Relaxed structures from a DFT study of gaseous SnEt2Cl; name: chlorodiethyltin

They can include metastable forms and fragments. An ion may have rearranged or come apart. Learned potentials proposed many of the starting structures.

The neutral form of SnEt2Cl (4 C, 1 Cl, 10 H and 1 Sn atoms, doublet), relaxed in ωB97X-D3(BJ):
16
pbc="F F F"
Sn 0.42 0.95 0.799
C -0.51 -1.65 2.222
C 0.221 -1.195 0.96
H -0.65 -2.744 2.231
H 0.05 -1.381 3.133
H -1.505 -1.184 2.296
H -0.329 -1.493 0.051
H 1.23 -1.633 0.89
C -0.021 0.91 -2.233
C 0.912 1.567 -1.212
H -1.076 1.149 -2.024
H 0.203 1.255 -3.257
H 0.078 -0.188 -2.229
H 1.967 1.31 -1.397
H 0.832 2.665 -1.243
Cl -1.822 1.662 1.014

The cation of SnEt2Cl (4 C, 1 Cl, 10 H and 1 Sn atoms, charge +1, singlet), relaxed in ωB97X-D3(BJ):
16
pbc="F F F"
Sn -0.003 -0.051 0
C -0.539 -0.347 3
C -0.374 0.731 1.928
H -1.388 -1.014 2.787
H 0.363 -0.967 3.103
H -0.727 0.138 3.97
H -1.269 1.367 1.818
H 0.469 1.413 2.133
C 0.572 -0.391 -2.988
C 0.317 0.701 -1.949
H 1.47 -0.981 -2.754
H -0.278 -1.084 -3.075
H 0.726 0.079 -3.972
H 1.158 1.41 -1.855
H -0.576 1.308 -2.177
Cl 0.08 -2.311 0.031

The anion of SnEt2Cl (4 C, 1 Cl, 10 H and 1 Sn atoms, charge -1, singlet), relaxed in ωB97X-D3(BJ):
16
pbc="F F F"
Sn 0.445 1.041 1.523
C -1.441 -1.228 0.257
C -0.392 -1.009 1.347
H -1.88 -2.246 0.269
H -2.268 -0.506 0.364
H -1.013 -1.074 -0.749
H 0.468 -1.695 1.208
H -0.815 -1.252 2.339
C 1.673 0.416 -1.275
C 0.628 1.355 -0.664
H 1.388 -0.642 -1.139
H 1.831 0.57 -2.361
H 2.66 0.54 -0.79
H 0.905 2.409 -0.843
H -0.361 1.203 -1.128
Cl -1.829 2.117 1.643
